Relaxed point defects in Bi2W2O9 (Pbcn)

Each is one defect in a periodic cell, named by the atoms that it adds and removes. Nearby atoms may have rearranged, and its site needn't be the most stable one. Unless it was free, the lattice is the bulk crystal's, which may come from another functional.

One interstitial Cl atom (Bi32ClO144W32, charge +2, atomic moments summing to 0.8 μB), loosely relaxed in r2SCAN:
209
Lattice="0 0 10.9161 0 -10.8728 5.4581 23.8366 0 0" pbc="T T T"
O 22.266 -0.234 0.406
O 17.892 -0.058 0.459
Bi 4.65 -1.236 0.761
W 10.07 -1.345 0.924
O 8.28 -1.693 1.195
O 15.551 -1.728 1.421
O 11.922 -1.073 1.44
W 13.777 -1.38 1.81
Bi 19.211 -1.242 1.97
O 10.29 -2.9 2.341
O 5.937 -2.76 2.27
O 1.569 -0.214 2.334
O 5.944 -0.041 2.275
O 2.109 -2.873 2.694
O 9.798 -0.118 2.698
O 14.055 -5.291 2.77
O 21.713 -2.555 2.764
O 22.265 -5.212 3.13
O 17.903 -5.386 3.184
O 17.92 -2.675 3.176
O 13.57 -2.498 3.155
Bi 7.18 -6.882 3.511
Bi 4.649 -4.177 3.483
Bi 7.185 -1.454 3.515
W 1.827 -6.812 3.645
W 1.824 -1.376 3.646
W 10.065 -4.075 3.652
O 3.616 -6.402 3.98
O 11.922 -4.363 4.044
O 8.288 -3.697 4.015
O 3.616 -0.973 3.979
O -0.002 -7.123 4.091
O 23.831 -1.686 4.091
O 20.215 -6.422 4.21
O 20.216 -0.97 4.212
O 15.54 -3.74 4.308
W 22.018 -6.823 4.543
W 13.765 -4.208 4.45
W 22.015 -1.384 4.544
Bi 16.63 -6.917 4.673
Bi 19.203 -4.204 4.701
Bi 16.654 -1.48 4.665
O 5.925 -8.088 5.003
O 5.946 -5.372 4.996
O 5.932 -2.652 5.003
O 10.341 -7.914 5.092
O 1.56 -5.198 5.055
O 10.364 -2.466 5.072
O 9.89 -10.68 5.446
O 2.107 -7.975 5.43
O 9.872 -5.227 5.434
O 2.099 -2.537 5.431
O 13.964 -0.245 5.406
O 21.73 -8.331 5.483
O 13.952 -5.672 5.457
O 21.72 -2.892 5.484
O 13.342 -8.601 5.946
O 17.889 -8.213 5.911
O 22.266 -5.671 5.862
O 17.884 -5.493 5.923
O 13.426 -3.021 5.861
O 17.925 -2.772 5.907
O 22.271 -0.235 5.864
O 17.893 -0.045 5.907
Bi 7.191 -9.393 6.235
Bi 4.642 -6.667 6.217
Bi 7.201 -3.962 6.232
Bi 4.647 -1.235 6.223
W 1.825 -9.483 6.372
W 10.044 -6.728 6.396
W 1.821 -4.046 6.372
W 10.067 -1.33 6.394
O 8.255 -7.085 6.645
O 3.617 -9.889 6.701
Cl 12.164 -9.341 6.687
O 3.616 -4.445 6.699
O 8.283 -1.708 6.683
O -0.001 -9.18 6.826
O 23.83 -3.745 6.827
O 20.217 -9.891 6.941
O 15.474 -7.203 6.86
O 11.931 -6.517 6.872
O 20.216 -4.468 6.938
O 15.541 -1.768 6.857
O 11.92 -1.013 6.855
W 13.711 -1.578 7.074
W 22.016 -9.486 7.271
W 13.763 -6.689 7.327
W 22.01 -4.054 7.271
Bi 16.648 -9.428 7.397
Bi 19.19 -6.694 7.429
Bi 16.687 -3.98 7.391
Bi 19.221 -1.244 7.436
O 5.923 -8.195 7.734
O 5.939 -5.477 7.731
O 5.933 -2.762 7.73
O 5.941 -0.045 7.735
O 1.571 -5.65 7.791
O 10.327 -2.898 7.804
O 1.572 -0.214 7.792
O 10.187 -8.323 7.852
O 9.807 -5.564 8.143
O 14.052 -10.701 8.164
O 2.116 -8.308 8.15
O 21.723 -7.988 8.22
O 14.1 -5.185 8.206
O 2.109 -2.873 8.152
O 21.71 -2.554 8.221
O 9.797 -0.134 8.159
O 17.901 -10.825 8.638
O 22.264 -10.647 8.586
O 17.892 -8.108 8.635
O 22.26 -5.211 8.589
O 17.937 -2.678 8.639
O 13.521 -2.499 8.561
O 13.562 -7.843 8.662
O 17.896 -5.397 8.65
Bi 4.643 -9.622 8.947
Bi 4.644 -4.178 8.944
Bi 7.172 -6.884 8.979
Bi 7.198 -1.459 8.968
W 1.826 -6.812 9.103
W 10.095 -4.077 9.115
W 1.824 -1.376 9.105
W 10.023 -9.532 9.183
O 3.617 -6.402 9.439
O 3.616 -0.974 9.44
O 11.908 -9.777 9.488
O 8.24 -9.148 9.5
O 0 -7.12 9.547
O 11.942 -4.376 9.507
O 8.31 -3.686 9.463
O 23.83 -1.684 9.547
O 15.536 -9.175 9.718
O 20.214 -6.427 9.673
O 20.215 -0.975 9.668
O 15.542 -3.683 9.752
W 13.747 -9.557 10.003
W 22.017 -6.821 10.001
W 13.757 -4.099 10.033
W 22.014 -1.384 10.002
Bi 19.21 -9.635 10.133
Bi 16.627 -6.912 10.142
Bi 16.658 -1.502 10.132
Bi 19.212 -4.22 10.153
O 5.946 -10.811 10.461
O 1.563 -10.634 10.512
O 5.917 -8.085 10.466
O 10.337 -7.921 10.544
O 5.95 -5.373 10.453
O 1.562 -5.197 10.513
O 5.934 -2.654 10.456
O 10.377 -2.478 10.521
O 13.962 -0.275 10.803
O 9.83 -10.677 10.909
O 21.736 -8.332 10.939
O 2.105 -7.974 10.888
O 14 -5.633 10.932
O 9.864 -5.244 10.889
O 21.721 -2.892 10.943
O 2.098 -2.536 10.89
O 22.268 -5.67 11.32
O 13.474 -8.453 11.371
O 17.914 -8.217 11.356
O 17.884 -5.495 11.381
O 13.449 -2.976 11.365
O 17.924 -2.789 11.371
Bi 7.192 -9.389 11.7
Bi 4.641 -6.665 11.679
Bi 7.211 -3.956 11.678
W 1.825 -9.483 11.83
W 10.066 -6.752 11.846
W 1.822 -4.045 11.831
O 8.275 -7.119 12.129
O 3.618 -9.886 12.158
O 3.618 -4.442 12.156
O 0 -9.181 12.287
O 15.532 -7.187 12.346
O 11.931 -6.502 12.319
O 23.831 -3.744 12.285
O 20.219 -9.892 12.384
O 20.218 -4.471 12.397
W 22.015 -9.487 12.727
W 13.748 -6.82 12.707
W 22.013 -4.053 12.731
Bi 16.707 -9.428 12.791
Bi 16.687 -3.992 12.835
Bi 19.213 -6.681 12.907
O 5.918 -8.191 13.194
O 1.571 -5.65 13.249
O 5.944 -5.474 13.186
O 10.281 -8.332 13.275
O 14.132 -10.754 13.525
O 2.115 -8.308 13.608
O 9.805 -5.566 13.608
O 21.719 -7.988 13.677
O 22.259 -10.648 14.042
O 17.906 -10.82 14.087
O 17.899 -8.111 14.096
O 13.543 -7.949 14.062
Bi 4.644 -9.621 14.405
W 10.046 -9.512 14.574
O 11.945 -9.805 14.901
O 8.273 -9.147 14.929
W 13.821 -9.836 15.048
O 15.489 -9.123 15.268
Bi 19.192 -9.635 15.615
O 5.948 -10.807 15.922
O 1.562 -10.634 15.97
